Relaxed structures: Fd-3m ZrMo2(100) on P213 PtAl(100)

4 cells of ZrMo2(100) on 5 of PtAl(100), with [011] along [012]; the film is strained by +1.5% and +1.5% in the plane and −1.3% along its normal. The learned potential PET-MAD placed the film on the substrate, for up to three pairs of terminations. DFT then relaxed up to 6 Å on each side of the interface, with the rest of the substrate held and the rest of the film rigid, and the same atoms of each slab alone.

The interface (50 Al, 56 Mo, 50 Pt and 28 Zr atoms), relaxed in r2SCAN+rVV10:
184
Lattice="4.8691 9.7383 0 -9.7383 4.8691 0 0 0 38.4" pbc="T T F"
Al -0.487 1.974 7.304
Al -5.356 6.844 7.304
Al -0.487 6.844 7.304
Al -5.356 11.713 7.304
Al -0.487 11.713 7.304
Pt -2.886 2.855 7.354
Pt -7.755 7.724 7.354
Pt -2.886 7.724 7.354
Pt 1.983 7.724 7.354
Pt -2.886 12.593 7.354
Al -7.723 5.322 8.039
Al -2.854 5.322 8.039
Al 2.015 5.322 8.039
Al -2.854 10.191 8.039
Al 2.015 10.191 8.039
Pt -5.285 4.41 8.129
Pt -0.416 4.41 8.129
Pt -5.285 9.28 8.129
Pt -0.416 9.28 8.129
Pt 4.454 9.28 8.129
Pt 0.466 1.947 9.726
Al -1.951 2.904 9.665
Pt -4.404 6.816 9.726
Pt 0.466 6.816 9.726
Al -6.82 7.774 9.665
Al -1.951 7.774 9.665
Al 2.918 7.774 9.665
Pt -4.404 11.685 9.726
Pt 0.466 11.685 9.726
Al -1.951 12.643 9.665
Al -4.412 4.391 10.564
Al 0.457 4.391 10.564
Pt -6.851 5.33 10.577
Pt -1.982 5.33 10.577
Al -4.412 9.261 10.564
Al 0.457 9.26 10.564
Pt -6.851 10.199 10.577
Pt -1.982 10.2 10.577
Pt 2.888 10.2 10.577
Al -4.412 14.13 10.564
Al -0.458 1.976 12.091
Pt -2.897 2.897 12.087
Al -5.327 6.846 12.091
Al -0.458 6.845 12.091
Pt -7.766 7.766 12.087
Pt -2.897 7.766 12.087
Pt 1.972 7.766 12.087
Al -5.327 11.715 12.091
Al -0.458 11.715 12.091
Pt -2.897 12.635 12.087
Pt -5.341 4.399 12.988
Pt -0.472 4.401 12.984
Al -7.773 5.323 13.005
Al -2.892 5.318 13.004
Al 1.96 5.328 12.98
Pt -5.339 9.267 12.995
Pt -0.467 9.281 12.998
Pt 4.402 9.28 12.984
Al -2.891 10.187 12.99
Al 1.966 10.21 13.001
Pt 0.44 1.945 14.537
Al -1.981 2.91 14.535
Pt -4.397 6.838 14.481
Pt 0.437 6.824 14.515
Al -6.863 7.737 14.537
Al -1.969 7.774 14.543
Al 2.89 7.765 14.474
Pt -4.385 11.697 14.476
Pt 0.444 11.719 14.534
Al -1.98 12.631 14.55
Al -4.419 4.423 15.435
Al 0.476 4.379 15.392
Al -4.396 9.268 15.433
Al 0.43 9.312 15.432
Pt -6.854 10.16 15.381
Pt -1.977 10.23 15.448
Pt 2.909 10.235 15.432
Al -4.453 14.09 15.431
Pt -6.863 5.281 15.45
Pt -1.962 5.342 15.454
Pt 1.934 7.824 16.838
Al -5.375 11.665 16.806
Al -5.271 6.863 16.858
Pt -2.948 2.986 16.956
Pt -7.794 7.714 17.017
Pt -2.889 7.788 16.99
Al -0.468 1.952 17.099
Al -0.471 6.899 17.061
Al -0.501 11.767 17.111
Pt -2.956 12.554 17.082
Al -7.963 5.204 17.733
Pt -0.36 4.513 17.814
Al 2.056 5.441 17.845
Al 1.949 10.343 17.825
Al -3.023 5.499 17.919
Pt 4.263 9.114 17.918
Pt -5.389 9.231 17.891
Pt -0.511 9.331 17.892
Al -2.84 10.11 17.939
Pt -5.294 4.5 17.993
Zr -6.472 6.7 19.448
Zr -2.001 3.331 19.526
Zr 1.155 8.112 19.498
Zr -4.48 11.575 19.527
Mo -1.769 6.852 19.901
Mo 0.399 11.668 19.88
Mo -3.927 8.187 19.974
Mo -1.755 12.969 19.956
Mo -8.934 4.738 20.191
Mo 0.638 5.386 20.172
Mo 3.194 10.309 20.299
Mo -6.627 9.587 20.353
Zr -4.171 5.087 20.935
Zr -1.699 9.93 20.855
Zr 0.696 2.665 21.208
Zr 3.181 7.519 21.454
Mo 1.281 9.94 21.937
Mo -7.149 5.125 21.964
Mo -1.174 5.056 21.962
Mo 0.037 7.469 22.014
Mo -5.915 7.576 22.03
Mo -4.718 9.955 21.98
Mo -3.481 12.422 22.013
Mo -2.427 2.593 22.094
Zr -2.927 7.523 22.813
Zr -0.52 12.381 22.809
Zr -0.488 0.243 22.992
Zr 1.909 5.082 23.004
Mo -2.968 4.496 23.831
Mo -5.366 5.691 23.825
Mo -0.533 9.367 23.806
Mo -2.9 10.546 23.82
Mo -0.513 3.269 23.89
Mo -7.783 6.912 23.884
Mo 1.877 8.145 23.915
Mo -5.308 11.784 23.925
Zr -0.501 6.31 24.765
Zr -5.37 8.744 24.765
Zr 1.933 11.179 24.765
Zr -2.936 13.613 24.765
Mo 0.108 1.44 25.702
Mo -4.761 3.874 25.702
Mo 1.325 3.874 25.702
Mo -3.544 6.309 25.702
Mo 2.542 6.309 25.702
Mo -2.327 8.743 25.702
Mo 3.76 8.744 25.702
Mo -1.109 11.178 25.702
Zr -1.718 3.873 26.642
Zr -6.587 6.308 26.642
Zr 0.717 8.742 26.642
Zr -4.152 11.177 26.642
Mo 0.716 5.699 27.597
Mo -1.716 6.913 27.591
Mo -4.154 8.133 27.597
Mo -6.585 9.348 27.591
Mo 3.15 10.568 27.597
Mo 0.718 11.782 27.591
Mo -1.719 13.003 27.597
Mo -4.151 14.217 27.591
Zr 0.715 2.654 28.452
Zr -4.154 5.088 28.452
Zr 3.15 7.523 28.452
Zr -1.719 9.958 28.452
Mo -2.339 2.649 29.444
Mo -7.208 5.084 29.444
Mo -1.119 5.091 29.447
Mo -5.988 7.526 29.447
Mo 0.095 7.518 29.444
Mo -4.774 9.953 29.444
Mo 1.316 9.96 29.447
Mo -3.553 12.395 29.447
Zr 1.935 5.091 30.302
Zr -2.934 7.526 30.302
Zr 4.37 9.96 30.302
Zr -0.499 12.395 30.302
Mo -0.331 3.188 31.051
Mo -3.055 4.542 31.095
Mo -5.2 5.622 31.051
Mo -7.924 6.977 31.095
Mo 2.104 8.057 31.051
Mo -0.62 9.411 31.095
Mo -2.765 10.491 31.051
Mo -5.489 11.846 31.095

The strained slab of Fd-3m ZrMo2(100) alone (56 Mo and 28 Zr atoms), relaxed in r2SCAN+rVV10:
84
Lattice="4.8691 9.7383 0 -9.7383 4.8691 0 0 0 25.6" pbc="T T F"
Zr -1.693 3.886 6.987
Zr -6.61 6.224 6.991
Zr 0.7 8.671 6.986
Zr -4.125 11.191 6.987
Mo 0.802 5.602 7.8
Mo -1.819 6.918 7.798
Mo -4.114 8.063 7.768
Mo -6.64 9.32 7.771
Mo 3.181 10.493 7.759
Mo 0.675 11.754 7.763
Mo -1.631 12.897 7.805
Mo -4.263 14.214 7.802
Zr 0.701 2.595 8.667
Zr -4.16 5.03 8.667
Zr 3.142 7.47 8.667
Zr -1.726 9.905 8.667
Mo -2.335 2.602 9.506
Mo -7.208 5.027 9.498
Mo -1.115 5.04 9.503
Mo -5.988 7.468 9.503
Mo 0.095 7.461 9.492
Mo -4.768 9.907 9.501
Mo 1.316 9.902 9.513
Mo -3.548 12.347 9.503
Zr 1.928 5.027 10.466
Zr -2.95 7.468 10.466
Zr 4.351 9.901 10.469
Zr -0.505 12.331 10.468
Mo -0.523 3.206 11.394
Mo -2.935 4.413 11.393
Mo -5.392 5.645 11.393
Mo -7.801 6.848 11.392
Mo 1.911 8.077 11.393
Mo -0.498 9.283 11.392
Mo -2.958 10.511 11.393
Mo -5.368 11.716 11.392
Zr -0.512 6.243 12.303
Zr -5.382 8.678 12.303
Zr 1.922 11.112 12.303
Zr -2.947 13.547 12.303
Mo 0.097 1.373 13.239
Mo -4.773 3.808 13.239
Mo 1.314 3.808 13.24
Mo -3.555 6.243 13.24
Mo 2.531 6.242 13.239
Mo -2.338 8.677 13.239
Mo 3.749 8.677 13.24
Mo -1.12 11.112 13.24
Zr -1.729 3.807 14.18
Zr -6.598 6.241 14.18
Zr 0.706 8.676 14.18
Zr -4.163 11.111 14.18
Mo 0.704 5.633 15.135
Mo -1.727 6.847 15.129
Mo -4.165 8.067 15.135
Mo -6.597 9.281 15.129
Mo 3.139 10.502 15.135
Mo 0.707 11.716 15.129
Mo -1.73 12.936 15.135
Mo -4.162 14.151 15.129
Zr 0.704 2.587 15.989
Zr -4.165 5.022 15.989
Zr 3.139 7.457 15.989
Zr -1.731 9.891 15.989
Mo -2.35 2.583 16.982
Mo -7.22 5.017 16.982
Mo -1.13 5.025 16.984
Mo -5.999 7.459 16.984
Mo 0.084 7.452 16.982
Mo -4.785 9.887 16.982
Mo 1.305 9.894 16.984
Mo -3.565 12.328 16.984
Zr 1.924 5.025 17.84
Zr -2.945 7.459 17.84
Zr 4.359 9.894 17.84
Zr -0.51 12.329 17.84
Mo -0.342 3.121 18.589
Mo -3.066 4.476 18.633
Mo -5.211 5.556 18.589
Mo -7.935 6.91 18.633
Mo 2.092 7.99 18.589
Mo -0.632 9.345 18.633
Mo -2.777 10.425 18.589
Mo -5.501 11.779 18.633

The interface (50 Al, 56 Mo, 50 Pt and 28 Zr atoms), relaxed in r2SCAN+rVV10:
184
Lattice="4.8691 9.7383 0 -9.7383 4.8691 0 0 0 38.4" pbc="T T F"
Al -0.487 1.974 7.194
Pt -2.886 2.855 7.243
Al -5.356 6.844 7.194
Al -0.487 6.844 7.194
Pt -7.755 7.724 7.243
Pt -2.886 7.724 7.243
Pt 1.983 7.724 7.243
Al -5.356 11.713 7.194
Al -0.487 11.713 7.194
Pt -2.886 12.593 7.243
Al -7.723 5.322 7.928
Al -2.854 5.322 7.928
Al 2.015 5.322 7.928
Al -2.854 10.191 7.928
Al 2.015 10.191 7.928
Pt -5.285 4.41 8.019
Pt -0.416 4.41 8.019
Pt -5.285 9.28 8.019
Pt -0.416 9.28 8.019
Pt 4.454 9.28 8.019
Pt 0.466 1.947 9.615
Al -1.951 2.904 9.555
Pt -4.404 6.816 9.615
Pt 0.466 6.816 9.615
Al -6.82 7.774 9.555
Al -1.951 7.774 9.555
Al 2.918 7.774 9.555
Pt -4.404 11.685 9.615
Pt 0.466 11.685 9.615
Al -1.951 12.643 9.555
Al -4.412 4.391 10.453
Al 0.457 4.391 10.453
Pt -6.851 5.33 10.466
Pt -1.982 5.33 10.466
Al -4.412 9.261 10.453
Al 0.457 9.26 10.453
Pt -6.851 10.199 10.466
Pt -1.982 10.2 10.466
Pt 2.888 10.2 10.466
Al -4.412 14.13 10.453
Al -0.458 1.976 11.981
Pt -2.897 2.897 11.977
Al -5.327 6.846 11.981
Al -0.458 6.845 11.981
Pt -7.766 7.766 11.977
Pt -2.897 7.766 11.977
Pt 1.972 7.766 11.977
Al -5.327 11.715 11.981
Al -0.458 11.715 11.981
Pt -2.897 12.635 11.977
Pt -5.329 4.389 12.883
Pt -0.477 4.405 12.868
Al -7.77 5.32 12.879
Al -2.887 5.329 12.878
Al 1.937 5.341 12.855
Pt -5.339 9.282 12.851
Pt -0.459 9.273 12.883
Pt 4.397 9.269 12.885
Al -2.892 10.199 12.874
Al 1.958 10.203 12.883
Pt 0.453 1.957 14.403
Al -1.981 2.894 14.424
Pt -4.401 6.821 14.362
Pt 0.452 6.852 14.437
Al -6.826 7.76 14.369
Al -1.955 7.763 14.412
Al 2.875 7.793 14.447
Pt -4.4 11.709 14.4
Pt 0.455 11.682 14.455
Al -1.963 12.624 14.451
Al -4.385 9.282 15.224
Pt -6.868 10.247 15.22
Al -4.349 4.39 15.275
Al 0.394 4.38 15.298
Pt -6.795 5.312 15.278
Pt -1.956 5.343 15.327
Pt -1.926 10.202 15.338
Pt 2.877 10.209 15.288
Al -4.372 14.125 15.303
Al 0.466 9.253 15.379
Pt -7.725 7.753 16.725
Pt -2.951 7.764 16.766
Al -0.384 1.998 16.884
Pt -2.894 2.88 16.882
Al -5.282 6.84 16.876
Al -5.333 11.733 16.936
Pt -2.907 12.644 16.919
Al -0.533 6.946 16.986
Pt 1.902 7.778 16.975
Al -0.504 11.561 17.04
Al 1.769 5.264 17.465
Pt -5.486 9.294 17.526
Pt 4.295 9.276 17.63
Pt -5.218 4.469 17.65
Al -7.618 5.444 17.695
Al -2.97 10.185 17.689
Al 1.966 10.253 17.712
Al -2.853 5.323 17.834
Pt -0.561 4.361 17.875
Pt -0.041 9.37 18.686
Mo -1.522 1.97 19.395
Mo -4.384 2.627 19.443
Mo -2.069 7.542 19.369
Mo 0.645 6.576 19.475
Mo -6.816 3.571 19.561
Mo -4.158 8.648 19.611
Mo -6.65 10.326 19.691
Mo -9.212 5.308 19.759
Zr 2.955 8.327 20.108
Zr 0.75 3.439 20.199
Zr -4.417 5.728 20.296
Zr -1.872 10.579 20.421
Mo -1.297 5.737 21.119
Mo -2.508 3.312 21.198
Mo 1.197 10.607 21.187
Mo -7.297 5.793 21.289
Mo -6.114 8.217 21.318
Mo -0.057 8.191 21.267
Mo -4.912 10.666 21.32
Mo -3.687 13.074 21.34
Zr -0.654 0.982 22.225
Zr -5.516 3.297 22.225
Zr 1.767 5.837 22.213
Zr -3.082 8.162 22.236
Mo -0.649 3.991 23.073
Mo -3.073 5.157 23.083
Mo -5.518 6.362 23.125
Mo -7.964 7.637 23.125
Mo 1.794 8.847 23.086
Mo -0.634 10.017 23.128
Mo -5.548 12.519 23.122
Mo -3.094 11.259 23.152
Zr -3.08 2.131 24.057
Zr -7.954 4.58 24.085
Zr -0.658 6.981 24.056
Zr -5.528 9.436 24.076
Mo -0.039 2.134 24.972
Mo -4.909 4.568 24.972
Mo 1.178 4.568 24.972
Mo -3.691 7.003 24.972
Mo 2.395 7.003 24.972
Mo -2.474 9.437 24.972
Mo 3.613 9.437 24.972
Mo -1.256 11.872 24.972
Zr -1.865 4.569 25.909
Zr -6.734 7.003 25.909
Zr 0.57 9.438 25.909
Zr -4.3 11.873 25.909
Mo -4.303 2.743 26.849
Mo -9.172 5.178 26.849
Mo -1.868 7.612 26.849
Mo -6.737 10.047 26.849
Mo -1.859 1.522 26.851
Mo -6.729 3.957 26.851
Mo 0.575 6.391 26.851
Mo -4.294 8.826 26.851
Zr 0.567 3.351 27.75
Zr -4.303 5.785 27.75
Zr 3.001 8.22 27.75
Zr -1.868 10.655 27.75
Mo -2.476 3.349 28.693
Mo -7.345 5.783 28.693
Mo -1.259 5.78 28.69
Mo -6.128 8.214 28.69
Mo -0.041 8.218 28.693
Mo 1.176 10.649 28.69
Mo -4.91 10.652 28.693
Mo -3.694 13.084 28.69
Zr -0.65 0.914 29.596
Zr -5.519 3.348 29.596
Zr 1.785 5.783 29.596
Zr -3.085 8.218 29.596
Mo -0.55 3.913 30.439
Mo -3.179 5.223 30.434
Mo -5.419 6.348 30.439
Mo -8.048 7.657 30.434
Mo 1.885 8.783 30.439
Mo -0.744 10.092 30.434
Mo -2.984 11.217 30.439
Mo -5.614 12.527 30.434
Zr -3.089 2.125 31.207
Zr -7.958 4.56 31.207
Zr -0.655 6.995 31.207
Zr -5.524 9.429 31.207

The strained slab of Fd-3m ZrMo2(100) alone (56 Mo and 28 Zr atoms), relaxed in r2SCAN+rVV10:
84
Lattice="4.8691 9.7383 0 -9.7383 4.8691 0 0 0 25.6" pbc="T T F"
Mo -4.535 2.868 6.965
Mo -6.489 3.84 6.965
Mo 0.817 6.277 6.965
Mo -6.971 10.172 6.964
Mo -1.922 1.549 7.128
Mo -9.102 5.161 7.129
Mo -1.829 7.601 7.127
Mo -4.326 8.846 7.127
Zr 0.567 3.341 7.809
Zr -4.289 5.8 7.808
Zr 3.017 8.238 7.81
Zr -1.866 10.647 7.808
Mo -2.473 3.375 8.719
Mo -7.318 5.798 8.722
Mo -1.251 5.772 8.717
Mo -6.135 8.214 8.718
Mo -0.02 8.232 8.717
Mo 1.163 10.649 8.722
Mo -4.904 10.674 8.717
Mo -3.682 13.072 8.72
Zr -0.643 0.92 9.644
Zr -3.077 8.223 9.65
Zr -5.512 3.354 9.7
Zr 1.792 5.789 9.699
Mo -0.637 3.964 10.587
Mo -3.084 5.183 10.588
Mo -5.506 6.394 10.589
Mo -7.95 7.621 10.587
Mo 1.795 8.826 10.587
Mo -0.649 10.053 10.589
Mo -3.071 11.264 10.588
Mo -5.518 12.483 10.586
Zr -3.079 2.138 11.541
Zr -7.944 4.57 11.541
Zr -0.64 7.005 11.54
Zr -5.514 9.442 11.54
Mo -0.034 2.137 12.446
Mo -4.903 4.571 12.446
Mo 1.183 4.571 12.446
Mo -3.686 7.006 12.446
Mo 2.4 7.006 12.446
Mo -2.469 9.44 12.446
Mo 3.618 9.441 12.446
Mo -1.251 11.875 12.446
Zr -1.86 4.572 13.383
Zr -6.729 7.006 13.383
Zr 0.575 9.441 13.383
Zr -4.295 11.876 13.383
Mo -1.854 1.525 14.325
Mo -4.297 2.746 14.323
Mo -6.723 3.96 14.325
Mo -9.167 5.181 14.323
Mo 0.58 6.394 14.325
Mo -1.863 7.615 14.323
Mo -4.289 8.829 14.325
Mo -6.732 10.05 14.323
Zr 0.572 3.354 15.224
Zr -4.297 5.789 15.224
Zr 3.006 8.223 15.224
Zr -1.863 10.658 15.224
Mo -2.471 3.352 16.167
Mo -7.34 5.786 16.167
Mo -1.254 5.783 16.164
Mo -6.123 8.218 16.164
Mo -0.036 8.221 16.167
Mo -4.905 10.656 16.167
Mo 1.181 10.652 16.164
Mo -3.688 13.087 16.164
Zr -0.645 0.917 17.07
Zr -5.514 3.352 17.07
Zr 1.79 5.786 17.07
Zr -3.08 8.221 17.07
Mo -0.545 3.917 17.913
Mo -3.174 5.226 17.908
Mo -5.414 6.351 17.913
Mo -8.043 7.661 17.908
Mo 1.89 8.786 17.913
Mo -0.739 10.095 17.908
Mo -2.979 11.22 17.913
Mo -5.609 12.53 17.908
Zr -3.084 2.129 18.681
Zr -7.953 4.563 18.681
Zr -0.65 6.998 18.681
Zr -5.519 9.432 18.681
